Relaxed structures from a DFT study of interstitial H in amorphous In-Ga-Zn oxide (In:Ga:Zn = 10:1:1)

They can include metastable forms and reference structures, such as a clean host or a free molecule. Learned potentials proposed many of the starting structures, and made any amorphous part.

A periodic cell (Ga6HIn60O105Zn6, charge -1), relaxed in r2SCAN:
178
Lattice="13.3636 0 0 0 13.3636 0 0 0 13.3636" pbc="T T T"
O 0.487 1.847 0.038
In 6.36 9.987 0.145
In 4.257 3.367 0.215
In 10.652 3.483 0.246
O 3.415 8.126 0.2
O 0.894 6.095 0.537
In 8.347 6.364 0.481
O 11.136 1.472 0.914
O 1.444 9.928 0.873
O 10.82 10.521 0.948
O 2.252 13.036 0.874
O 12.481 4.149 1.035
O 4.323 5.541 0.972
In 7.663 3.378 1.234
O 4.54 10.682 1.235
Zn 8.185 12.648 1.216
O 6.462 8.142 1.276
O 2.568 3.132 1.414
In 12.824 9.705 1.355
In 2.637 6.767 1.548
O 9.318 7.966 1.521
O 7.847 1.209 1.787
O 7.418 10.943 1.774
O 4.673 0.125 1.882
O 5.684 2.99 1.885
In 12.887 2.208 1.97
O 7.375 5.344 2.036
O 9.948 12.78 2.109
O 9.622 3.349 2.222
O 12.414 7.851 2.202
In 2.699 1.194 2.304
In 2.813 10.039 2.395
In 13.018 5.822 2.455
Zn 5.161 4.714 2.667
In 8.037 9.099 2.689
In 6.114 1.094 2.931
In 9.804 1.317 2.853
Zn 5.416 7.811 2.871
O 12.643 11.159 2.887
Zn 10.679 7.624 2.983
O 3.575 8.133 3.007
In 10.584 11.104 3.039
In 5.537 11.31 2.967
O 0.807 1.204 3.253
O 1.6 6.352 3.31
O 0.309 3.947 3.452
O 11.17 5.831 3.54
O 11.585 2.17 3.775
O 3.587 11.432 3.793
O 5.572 6.143 3.906
O 9.864 9.25 3.857
O 6.307 9.387 3.889
H 8.593 7.387 3.955
O 1.538 9.449 3.984
O 6.651 12.595 4.037
O 4.016 3.795 4.114
In 10.484 4.005 4.138
In 7.68 5.929 4.125
O 3.411 1.073 4.336
In 2.14 4.581 4.283
In 0.21 10.795 4.629
O 8.431 4.112 4.651
O 9.1 1.168 4.906
O 6.048 1.622 4.906
In 0.057 2.381 4.914
In 2.514 7.891 4.935
Ga 3.017 12.744 4.931
O 10.227 11.591 5.041
Ga 4.429 2.468 5.335
O 1.249 12.385 5.441
O 3.063 5.976 5.735
In 7.619 2.639 5.843
O 12.317 9.746 5.825
Ga 9.605 13.045 5.909
In 5.115 5.699 5.973
In 6.216 8.986 5.961
In 10.209 9.65 6.013
In 6.232 12.767 6.043
O 1.331 3.735 6.083
O 11.328 3.748 6.104
O 6.807 6.957 6.083
O 0.861 7.337 6.218
O 4.072 8.822 6.27
O 5.774 3.727 6.36
O 4.072 12.526 6.435
O 13.323 1.425 6.794
Ga 12.822 8.281 6.816
O 8.275 9.104 6.775
O 8.141 12.541 6.919
O 3.617 2.249 7.007
O 11.103 7.573 6.996
O 6.041 10.779 7.065
In 11.154 2.01 7.235
O 8.996 5.387 7.305
In 1.583 5.653 7.341
O 10.814 13.36 7.283
In 11.145 5.484 7.375
In 0.661 12.734 7.382
O 8.836 2.313 7.504
In 3.885 10.581 7.532
O 6.17 0.89 7.574
In 1.578 2.518 7.878
In 8.057 7.123 7.888
O 10.28 10.415 8.045
O 5.023 5.697 8.065
In 8.075 10.775 8.149
O 1.836 10.887 8.092
In 4.21 0.495 8.216
O 13.092 5.071 8.173
In 4.696 3.652 8.327
O 2.087 0.442 8.502
O 13.066 8.905 8.519
In 7.925 0.753 8.761
O 2.588 4.266 8.766
O 2.386 6.965 8.845
In 8.614 3.912 8.907
O 6.505 7.976 9.005
In 4.519 7.386 9.103
O 11.654 2.169 9.214
In 10.984 12.128 9.246
O 13.025 12.539 9.159
O 4.136 12.039 9.27
O 10.631 4.736 9.355
In 1.569 8.882 9.354
In 11.157 8.902 9.389
O 3.779 9.338 9.395
O 8.957 12.426 9.512
O 6.423 3.445 9.567
O 9.217 8.025 9.614
O 4.147 2.015 9.745
O 0.796 2.497 9.937
In 12.579 4.044 9.983
O 8.078 5.619 9.974
O 7.06 10.549 9.981
In 2.076 11.995 10.02
Zn 13.061 0.848 10.223
O 8.809 2.175 10.2
O 6.684 0.226 10.407
O 11.852 7.181 10.479
In 2.391 5.571 10.579
Ga 10.52 1.92 10.712
In 9.982 6.24 10.673
O 11.1 10.54 10.734
In 5.032 10.739 10.654
In 7.453 8.515 10.812
O 1.064 10.334 10.886
In 6.397 5.037 11.003
O 4.489 6.142 10.963
In 5.824 1.889 11.101
In 2.535 1.975 11.078
O 11.292 0.291 11.152
O 1.423 0.177 11.324
O 1.691 7.706 11.297
In 7.88 12.047 11.318
O 0.413 5.092 11.395
O 11.323 3.291 11.66
Zn 12.715 10.666 11.729
O 5.528 8.976 11.806
O 3.343 11.282 11.862
O 2.766 3.884 12.009
In 13.201 7.072 12.09
O 6.984 6.676 12.24
O 6.041 3.519 12.437
In 2.344 9.477 12.416
O 8.289 9.687 12.378
O 6.016 11.796 12.437
O 4.165 1.331 12.461
O 9.951 6.942 12.584
O 12.393 8.906 12.764
O 8.959 12.831 12.839
In 5.066 7.131 12.923
Ga 0.865 0.04 13.116
O 8.805 4.325 13.12
In 10.172 8.992 13.066
O 12.879 12.142 13.085
In 0.996 3.982 13.274
In 10.958 12.925 13.31
In 4.183 12.627 13.361

A periodic cell (Ga6HIn60O105Zn6, charge -1), relaxed in HSE06:
178
Lattice="13.3636 0 0 0 13.3636 0 0 0 13.3636" pbc="T T T"
O 0.461 1.855 0.03
In 6.397 9.988 0.148
In 4.261 3.356 0.196
In 10.66 3.517 0.24
O 3.402 8.122 0.199
O 0.905 6.079 0.523
In 8.323 6.286 0.472
O 2.245 13.041 0.833
O 11.128 1.531 0.902
O 1.434 9.921 0.89
O 12.488 4.152 1.03
O 4.315 5.544 0.979
O 10.799 10.328 1.083
O 4.567 10.694 1.242
Zn 8.253 12.609 1.233
In 7.701 3.339 1.342
O 6.443 8.158 1.295
O 2.575 3.101 1.36
In 12.824 9.646 1.397
In 2.635 6.757 1.542
O 9.282 7.829 1.581
O 4.637 0.191 1.831
O 7.861 1.165 1.836
O 7.446 10.915 1.798
O 5.703 2.978 1.864
In 12.889 2.226 1.965
O 7.38 5.317 2.063
O 10.034 12.779 2.079
O 12.412 7.794 2.205
In 2.697 1.187 2.277
O 9.645 3.322 2.267
In 2.824 10.032 2.387
In 13.029 5.793 2.46
Zn 5.145 4.692 2.666
In 8.056 9.061 2.686
In 6.093 1.061 2.918
In 9.834 1.293 2.867
Zn 5.413 7.789 2.888
O 12.655 11.118 2.911
Zn 10.687 7.584 3.024
O 3.57 8.129 3.005
In 5.563 11.229 2.99
In 10.603 11.092 3.051
O 0.809 1.193 3.214
O 1.602 6.34 3.296
O 0.341 3.923 3.439
O 11.205 5.792 3.569
O 11.61 2.164 3.789
O 3.603 11.427 3.766
O 5.585 6.117 3.921
O 9.858 9.225 3.876
O 6.334 9.361 3.902
O 1.557 9.454 3.985
O 3.975 3.777 4.083
In 7.681 5.921 4.117
H 8.579 7.385 4.058
O 6.572 12.586 4.05
In 10.492 3.988 4.16
O 3.401 1.054 4.322
In 2.134 4.603 4.304
In 0.224 10.778 4.641
O 8.442 4.129 4.673
O 9.096 1.159 4.886
O 6.045 1.652 4.868
In 0.107 2.344 4.882
In 2.522 7.907 4.939
Ga 3.032 12.724 4.917
O 10.194 11.58 5.032
Ga 4.417 2.466 5.308
O 1.27 12.355 5.453
O 3.064 5.994 5.733
In 7.602 2.648 5.813
O 12.322 9.772 5.851
Ga 9.585 13.044 5.894
In 5.114 5.718 5.985
In 6.208 9 5.969
In 10.207 9.645 6.014
O 1.321 3.739 6.076
O 11.282 3.767 6.131
O 6.769 6.992 6.122
In 6.218 12.74 6.059
O 0.882 7.371 6.231
O 5.75 3.741 6.338
O 4.063 8.865 6.253
O 4.065 12.506 6.437
O 13.341 1.425 6.764
Ga 12.824 8.293 6.822
O 8.268 9.12 6.794
O 11.113 7.574 6.949
O 8.129 12.528 6.904
O 3.616 2.246 6.987
O 6.036 10.771 7.088
In 11.172 2.022 7.213
O 10.777 0.036 7.263
O 8.982 5.441 7.338
In 1.584 5.682 7.346
In 11.131 5.508 7.371
In 0.701 12.737 7.383
O 8.791 2.345 7.479
O 6.156 0.861 7.564
In 3.881 10.581 7.551
In 1.588 2.526 7.856
In 8.052 7.171 7.892
O 10.265 10.417 8.036
O 4.977 5.709 8.063
O 1.848 10.901 8.134
In 4.204 0.492 8.205
O 13.088 5.121 8.156
In 8.076 10.79 8.157
In 4.682 3.661 8.296
O 2.097 0.45 8.499
O 13.064 8.886 8.534
In 7.926 0.791 8.732
O 2.579 4.279 8.74
In 8.603 3.948 8.885
O 2.379 6.977 8.87
In 4.516 7.386 9.127
O 6.512 7.937 9.072
O 12.986 12.59 9.097
O 11.667 2.225 9.179
In 10.972 12.14 9.189
O 10.641 4.767 9.339
O 4.154 12.044 9.289
In 1.559 8.891 9.381
In 11.161 8.931 9.413
O 3.791 9.337 9.395
O 6.397 3.479 9.533
O 8.953 12.468 9.489
O 9.231 8.027 9.624
O 4.128 2.026 9.708
O 0.804 2.516 9.906
In 12.596 4.083 9.951
O 8.098 5.592 10.036
O 7.096 10.56 10.011
In 2.109 11.992 10.044
O 8.821 2.215 10.149
Zn 13.059 0.872 10.179
O 6.703 0.295 10.393
O 11.836 7.218 10.512
In 2.395 5.562 10.566
Ga 10.528 2.01 10.667
In 9.994 6.246 10.671
O 11.146 10.601 10.67
In 5.047 10.719 10.661
In 7.474 8.512 10.839
O 1.067 10.358 10.906
In 6.369 5.054 10.982
O 4.47 6.159 10.969
O 11.284 0.387 11.134
In 5.785 1.925 11.06
In 2.53 1.975 11.051
O 1.415 0.184 11.303
O 1.683 7.739 11.306
In 7.856 12.134 11.287
O 0.425 5.113 11.371
O 11.311 3.366 11.643
O 5.551 8.982 11.823
Zn 12.697 10.667 11.759
O 3.365 11.264 11.869
O 2.748 3.874 11.986
In 13.214 7.082 12.084
O 6.955 6.645 12.271
O 4.155 1.318 12.412
O 5.97 3.538 12.371
In 2.332 9.487 12.434
O 8.317 9.549 12.449
O 6.037 11.791 12.43
O 9.968 6.833 12.622
O 12.383 8.896 12.78
O 8.983 12.764 12.833
In 5.062 7.145 12.939
Ga 0.853 0.054 13.098
O 12.828 12.19 13.075
O 8.775 4.243 13.18
In 10.172 8.856 13.172
In 10.965 13.078 13.216
In 1.002 3.98 13.259
In 4.186 12.631 13.351

A periodic cell (Ga6In60O105Zn6), relaxed in r2SCAN:
177
Lattice="13.3636 0 0 0 13.3636 0 0 0 13.3636" pbc="T T T"
O 0.498 1.863 0.059
In 6.345 10.003 0.119
In 4.291 3.374 0.182
O 3.432 8.139 0.196
In 10.662 3.499 0.257
O 0.902 6.106 0.535
In 8.374 6.405 0.465
O 11.145 1.492 0.928
O 1.454 9.924 0.883
O 2.273 13.055 0.878
O 12.494 4.165 1.042
O 4.336 5.553 0.972
O 10.806 10.456 1.012
O 4.541 10.695 1.221
Zn 8.218 12.68 1.216
O 6.472 8.156 1.253
O 2.62 3.144 1.404
In 7.738 3.444 1.383
In 12.834 9.702 1.371
In 2.639 6.783 1.54
O 9.317 7.963 1.551
O 7.401 10.99 1.739
O 7.89 1.235 1.817
O 4.708 0.136 1.875
O 5.75 3.058 1.904
In 12.894 2.226 1.986
O 9.981 12.76 2.117
O 7.619 5.479 2.182
O 12.414 7.847 2.214
In 2.721 1.212 2.308
O 9.69 3.342 2.267
In 2.831 10.036 2.396
In 13.008 5.831 2.46
In 8.03 9.168 2.607
Zn 4.966 4.664 2.697
Zn 5.435 7.788 2.845
In 6.146 1.103 2.925
In 9.838 1.292 2.885
O 12.621 11.13 2.92
In 5.537 11.347 2.944
Zn 10.68 7.628 2.989
O 3.595 8.128 3.006
In 10.564 11.056 3.063
O 0.834 1.232 3.254
O 1.601 6.359 3.304
O 0.256 3.963 3.484
O 11.151 5.851 3.589
O 11.607 2.13 3.81
O 3.611 11.416 3.804
O 5.532 6.096 3.873
O 9.749 9.135 3.918
O 6.341 9.362 3.86
O 1.565 9.455 3.997
O 6.672 12.593 4.036
O 3.921 3.742 4.091
In 10.545 3.99 4.167
In 7.61 5.798 4.222
O 3.426 1.051 4.335
In 2.085 4.599 4.313
In 0.224 10.789 4.645
O 8.485 4.045 4.69
O 9.102 1.129 4.921
O 6.044 1.63 4.892
In 0.079 2.353 4.933
In 2.529 7.887 4.929
Ga 3.032 12.729 4.936
O 10.168 11.524 5.044
Ga 4.42 2.459 5.324
O 1.263 12.384 5.444
O 3.065 5.973 5.735
O 12.312 9.725 5.807
In 7.615 2.584 5.877
O 6.957 6.941 5.912
In 6.268 9.009 5.934
Ga 9.618 13.011 5.916
In 5.114 5.751 5.966
In 10.211 9.6 6.038
In 6.25 12.765 6.04
O 1.324 3.734 6.105
O 11.362 3.736 6.129
O 0.875 7.339 6.216
O 5.774 3.765 6.3
O 4.149 8.767 6.284
O 4.094 12.526 6.439
O 13.347 1.415 6.815
Ga 12.833 8.279 6.815
O 8.273 9.086 6.811
O 8.153 12.544 6.943
O 3.637 2.258 7.005
O 11.108 7.57 6.997
O 6.064 10.785 7.054
In 11.177 1.988 7.244
O 9.01 5.391 7.292
O 10.851 13.332 7.266
In 11.169 5.48 7.375
In 1.591 5.666 7.355
In 0.688 12.734 7.391
O 6.205 0.93 7.543
O 8.873 2.308 7.513
In 3.917 10.578 7.53
In 1.604 2.523 7.888
In 8.11 7.125 7.907
O 5.101 5.739 8.034
O 10.291 10.408 8.056
O 1.864 10.885 8.086
In 4.242 0.508 8.213
O 13.11 5.095 8.19
In 8.096 10.78 8.164
In 4.723 3.678 8.297
O 2.116 0.446 8.512
O 13.08 8.914 8.513
In 7.95 0.754 8.758
O 2.63 4.287 8.756
O 2.413 6.982 8.84
In 8.635 3.916 8.906
O 6.537 7.986 8.971
In 4.54 7.41 9.086
O 11.666 2.172 9.225
In 11.009 12.125 9.248
O 13.047 12.544 9.169
O 10.647 4.744 9.349
O 4.161 12.052 9.26
In 1.585 8.895 9.352
In 11.186 8.913 9.408
O 3.803 9.354 9.387
O 6.45 3.469 9.524
O 8.988 12.438 9.523
O 9.244 8.033 9.63
O 4.173 2.036 9.73
O 0.818 2.512 9.934
In 12.594 4.051 9.988
O 8.109 5.633 9.973
O 7.083 10.557 9.987
In 2.1 12.009 10.022
Zn 13.08 0.859 10.227
O 8.814 2.184 10.21
O 6.691 0.229 10.382
O 11.877 7.191 10.485
In 2.408 5.584 10.576
In 5.047 10.756 10.644
Ga 10.527 1.934 10.72
In 10.015 6.245 10.677
In 7.469 8.525 10.803
O 11.115 10.548 10.755
O 4.51 6.16 10.938
O 1.08 10.348 10.883
In 6.411 5.053 10.976
In 5.853 1.906 11.076
In 2.562 1.983 11.067
O 11.316 0.316 11.17
O 1.437 0.193 11.334
O 1.71 7.717 11.294
In 7.894 12.069 11.318
O 0.43 5.1 11.396
O 11.305 3.325 11.664
Zn 12.739 10.687 11.739
O 5.539 8.979 11.781
O 3.357 11.294 11.856
O 2.78 3.896 12.001
In 13.223 7.083 12.097
O 6.996 6.678 12.241
O 4.192 1.34 12.448
O 6.033 3.542 12.386
In 2.354 9.492 12.417
O 8.299 9.674 12.39
O 6.025 11.812 12.419
O 9.993 6.95 12.592
O 12.415 8.924 12.768
O 8.984 12.839 12.838
In 5.069 7.139 12.898
In 10.2 9.004 13.04
Ga 0.879 0.057 13.127
O 12.888 12.152 13.11
O 8.791 4.347 13.195
In 1.014 3.992 13.272
In 4.193 12.649 13.347
In 10.981 12.973 13.303

A periodic cell (Ga6HIn60O105Zn6, charge +1), relaxed in r2SCAN:
178
Lattice="13.3636 0 0 0 13.3636 0 0 0 13.3636" pbc="T T T"
O 0.505 1.848 0.03
In 4.189 12.613 0
In 6.348 10 0.132
In 4.239 3.312 0.229
O 3.439 8.162 0.231
In 10.644 3.609 0.292
O 0.918 6.134 0.568
In 8.164 6.435 0.643
O 2.231 12.975 0.835
O 11.128 1.586 0.9
O 4.291 5.52 0.885
O 1.432 9.904 0.889
In 7.614 3.297 1.089
O 12.511 4.174 1.078
O 4.554 10.677 1.238
Zn 8.238 12.629 1.173
O 6.705 8.196 1.267
O 10.029 9.755 1.426
O 2.561 3.119 1.465
In 2.69 6.771 1.574
In 12.924 9.406 1.56
O 7.864 1.189 1.764
O 7.367 11.022 1.756
O 4.634 0.115 1.905
O 5.605 2.915 1.888
In 12.926 2.209 1.959
O 7.148 5.148 1.962
O 10.068 12.739 2
In 2.671 1.135 2.249
O 9.592 3.372 2.215
O 12.267 7.63 2.228
In 2.837 10.05 2.374
Zn 5.234 4.741 2.56
In 13.07 5.732 2.56
In 8.249 9.166 2.572
O 8.846 7.102 2.678
In 9.845 1.307 2.779
Zn 5.498 7.939 2.801
O 12.55 10.986 2.832
In 6.116 1.097 2.926
O 3.631 8.169 3.008
In 5.579 11.296 2.982
In 10.515 11.048 3.063
O 0.789 1.094 3.212
O 1.65 6.331 3.32
Zn 10.697 7.49 3.33
O 0.442 3.852 3.443
O 11.621 2.16 3.75
O 5.572 6.23 3.787
O 1.431 9.388 3.849
O 6.447 9.414 3.847
O 3.607 11.385 3.815
O 11.41 5.772 3.905
In 7.689 5.918 3.965
O 9.885 9.15 4.069
O 6.595 12.666 4.066
In 10.532 3.969 4.159
O 3.326 1.055 4.336
In 2.214 4.568 4.31
O 4.2 3.941 4.377
In 0.164 10.761 4.606
O 8.519 4.187 4.66
O 9.162 1.124 4.856
O 6.062 1.789 4.892
In 0.117 2.295 4.891
In 2.504 7.926 4.912
Ga 2.997 12.687 4.931
O 10.302 11.588 5.052
Ga 4.335 2.326 5.258
O 1.228 12.332 5.417
O 3.027 6.021 5.719
In 7.799 2.572 5.754
In 5.093 5.685 5.785
O 6.925 6.927 5.91
In 6.256 8.969 5.896
Ga 9.65 13.025 5.919
O 12.373 9.819 5.979
O 1.375 3.68 6.08
In 10.248 9.653 6.1
In 6.239 12.718 6.077
O 11.3 3.722 6.161
O 4.096 8.82 6.232
O 0.88 7.409 6.254
O 4.058 12.542 6.432
O 6.382 4.002 6.573
O 13.328 1.392 6.783
O 8.281 9.103 6.836
H 7.034 4.644 6.917
Ga 12.824 8.288 6.9
O 8.176 12.51 6.9
O 3.793 2.361 7.012
O 6.037 10.753 7.028
O 11.088 7.582 7.051
In 11.187 1.982 7.25
In 1.588 5.68 7.33
O 10.836 13.331 7.314
O 8.94 5.359 7.362
In 11.132 5.476 7.382
In 0.644 12.704 7.37
O 8.885 2.284 7.527
In 3.884 10.57 7.515
O 6.192 0.847 7.569
In 1.591 2.527 7.882
O 4.936 5.71 7.86
In 8.116 7.165 7.869
O 1.817 10.872 8.095
In 4.23 0.512 8.218
O 13.101 5.119 8.173
O 10.301 10.382 8.15
In 8.061 10.78 8.159
O 2.093 0.472 8.424
In 4.686 3.727 8.413
O 13.031 8.781 8.656
In 7.941 0.753 8.769
O 2.582 4.276 8.769
O 2.369 6.963 8.87
In 8.68 3.911 8.961
In 4.504 7.358 9.003
O 6.506 7.872 8.989
O 11.657 2.249 9.222
O 4.106 12.045 9.25
O 13.014 12.528 9.172
In 10.976 12.117 9.274
O 10.65 4.863 9.426
In 1.578 8.886 9.382
O 3.785 9.32 9.359
In 11.121 8.838 9.471
O 8.953 12.402 9.521
O 6.386 3.452 9.623
O 9.197 7.976 9.695
O 4.12 2.012 9.753
O 0.797 2.524 9.931
O 6.996 10.524 9.926
In 12.582 4.11 9.996
In 2.062 11.996 10.011
O 8.113 5.546 10.107
Zn 13.066 0.883 10.169
O 8.801 2.188 10.232
O 6.689 0.207 10.389
In 2.364 5.558 10.572
In 5.002 10.743 10.633
Ga 10.528 2.004 10.708
O 11.721 7.242 10.816
In 7.395 8.5 10.802
O 4.479 6.066 10.858
In 9.899 6.219 10.933
O 1.04 10.348 10.901
O 11.025 10.449 10.941
O 11.29 0.348 11.087
In 5.8 1.842 11.104
In 2.51 1.972 11.091
In 6.452 4.962 11.119
O 1.388 0.174 11.302
O 1.695 7.733 11.343
In 7.855 11.995 11.312
O 0.42 5.125 11.424
O 11.311 3.351 11.697
O 5.492 8.978 11.793
Zn 12.755 10.702 11.812
O 3.324 11.289 11.849
O 2.768 3.873 12.027
In 13.244 7.113 12.22
O 6.885 6.668 12.275
O 8.224 9.846 12.266
In 2.347 9.506 12.434
O 5.98 11.802 12.409
O 4.14 1.317 12.464
O 6.118 3.41 12.525
In 4.918 7.092 12.739
O 9.668 7.224 12.787
In 10.203 9.258 12.757
O 8.987 12.825 12.791
O 12.38 9.025 12.934
Ga 0.845 0.03 13.1
O 8.822 4.472 13.122
O 12.784 12.202 13.105
In 10.959 13.186 13.178
In 1.012 4.009 13.292

A periodic cell (Ga6HIn60O105Zn6, charge +1), relaxed in HSE06:
178
Lattice="13.3636 0 0 0 13.3636 0 0 0 13.3636" pbc="T T T"
O 0.483 1.853 0.021
In 6.359 10.004 0.135
In 4.246 3.295 0.214
O 3.426 8.144 0.222
In 10.652 3.594 0.3
O 0.917 6.118 0.554
In 8.153 6.424 0.646
O 2.239 12.995 0.799
O 11.128 1.58 0.902
O 4.28 5.517 0.889
O 1.445 9.894 0.911
In 7.638 3.292 1.147
O 12.517 4.16 1.076
O 4.565 10.676 1.243
Zn 8.266 12.623 1.184
O 6.713 8.209 1.277
O 2.569 3.084 1.419
O 10.007 9.755 1.437
In 2.685 6.756 1.567
In 12.944 9.387 1.569
O 7.866 1.181 1.79
O 7.364 11.023 1.765
O 4.629 0.144 1.875
O 5.623 2.915 1.868
In 12.924 2.206 1.955
O 7.155 5.148 1.98
O 10.081 12.738 2.027
In 2.676 1.127 2.234
O 9.608 3.342 2.243
O 12.29 7.624 2.24
In 2.856 10.033 2.383
Zn 5.228 4.737 2.556
In 13.073 5.717 2.551
In 8.248 9.163 2.576
O 8.834 7.105 2.688
In 9.857 1.295 2.796
Zn 5.5 7.932 2.808
In 6.106 1.093 2.919
O 12.55 10.941 2.851
O 3.626 8.152 3.004
In 5.586 11.283 2.982
In 10.523 11.04 3.068
O 0.798 1.094 3.188
O 1.645 6.319 3.304
Zn 10.698 7.485 3.317
O 0.457 3.842 3.443
O 11.637 2.159 3.759
O 5.589 6.221 3.802
O 3.611 11.398 3.787
O 11.409 5.749 3.862
O 1.461 9.399 3.872
O 6.447 9.417 3.852
In 7.69 5.917 3.965
O 9.881 9.155 4.073
O 6.525 12.678 4.087
In 10.543 3.962 4.166
O 3.33 1.044 4.33
In 2.196 4.583 4.331
O 4.166 3.946 4.36
In 0.171 10.744 4.617
O 8.54 4.215 4.675
O 9.158 1.128 4.855
O 6.07 1.843 4.854
In 0.146 2.27 4.868
In 2.508 7.932 4.92
Ga 3.005 12.677 4.926
O 10.302 11.59 5.052
Ga 4.337 2.334 5.236
O 1.237 12.306 5.428
In 7.8 2.595 5.735
O 3.02 6.031 5.721
In 5.087 5.702 5.788
O 6.904 6.955 5.926
In 6.246 8.979 5.891
Ga 9.634 13.027 5.911
O 12.373 9.814 5.98
O 1.37 3.668 6.077
In 10.25 9.664 6.097
In 6.23 12.678 6.097
O 11.254 3.739 6.184
O 4.088 8.85 6.209
O 0.899 7.43 6.28
O 4.05 12.516 6.436
O 6.381 4.037 6.548
O 13.324 1.388 6.757
O 8.283 9.115 6.845
H 7.036 4.666 6.898
Ga 12.823 8.29 6.911
O 8.168 12.475 6.879
O 3.814 2.365 6.997
O 11.1 7.57 7.028
O 6.027 10.731 7.044
In 11.192 1.994 7.242
O 10.787 0.005 7.318
In 1.59 5.698 7.345
O 8.927 5.394 7.405
In 11.125 5.486 7.395
In 0.671 12.707 7.372
O 8.844 2.303 7.518
In 3.876 10.56 7.527
O 6.185 0.798 7.574
In 1.592 2.531 7.865
O 4.894 5.718 7.851
In 8.107 7.199 7.863
O 1.826 10.883 8.128
In 4.223 0.505 8.205
O 13.105 5.13 8.165
O 10.303 10.381 8.153
In 8.064 10.783 8.164
O 2.099 0.489 8.399
In 4.678 3.732 8.395
O 13.027 8.775 8.669
In 7.942 0.767 8.765
O 2.579 4.275 8.755
O 2.362 6.96 8.902
In 8.685 3.926 8.96
In 4.503 7.342 9.033
O 6.513 7.812 9.046
O 12.981 12.545 9.128
O 11.665 2.276 9.206
In 10.96 12.129 9.248
O 4.113 12.044 9.264
O 10.667 4.88 9.425
In 1.568 8.882 9.409
O 3.789 9.306 9.354
In 11.123 8.856 9.493
O 8.944 12.407 9.51
O 6.358 3.48 9.613
O 4.116 2.005 9.728
O 9.202 7.974 9.695
O 0.804 2.526 9.909
O 7.003 10.522 9.928
In 12.591 4.12 9.982
In 2.089 11.981 10.031
Zn 13.065 0.885 10.141
O 8.819 2.202 10.198
O 8.147 5.491 10.188
O 6.726 0.247 10.41
In 2.365 5.532 10.565
In 5.009 10.725 10.634
Ga 10.538 2.033 10.69
O 11.717 7.264 10.845
In 7.406 8.503 10.817
O 4.461 6.066 10.87
In 9.913 6.236 10.926
O 1.044 10.361 10.912
O 11.022 10.445 10.947
O 11.283 0.374 11.071
In 5.781 1.857 11.083
In 2.516 1.97 11.063
In 6.444 4.961 11.127
O 1.397 0.176 11.277
In 7.85 12.009 11.307
O 0.429 5.13 11.408
O 1.68 7.762 11.356
O 11.303 3.37 11.697
O 5.506 8.976 11.803
Zn 12.747 10.701 11.824
O 3.338 11.267 11.852
O 2.755 3.856 12.013
In 13.253 7.112 12.217
O 6.86 6.65 12.299
O 8.227 9.836 12.268
O 4.139 1.31 12.431
O 5.98 11.793 12.399
O 6.088 3.41 12.496
In 2.34 9.51 12.451
In 4.907 7.092 12.738
O 9.643 7.221 12.785
In 10.197 9.247 12.78
O 9.011 12.776 12.793
O 12.373 9.025 12.957
Ga 0.848 0.047 13.079
O 12.78 12.233 13.084
In 10.963 13.21 13.15
O 8.825 4.444 13.189
In 1.016 3.995 13.283
In 4.194 12.616 13.353
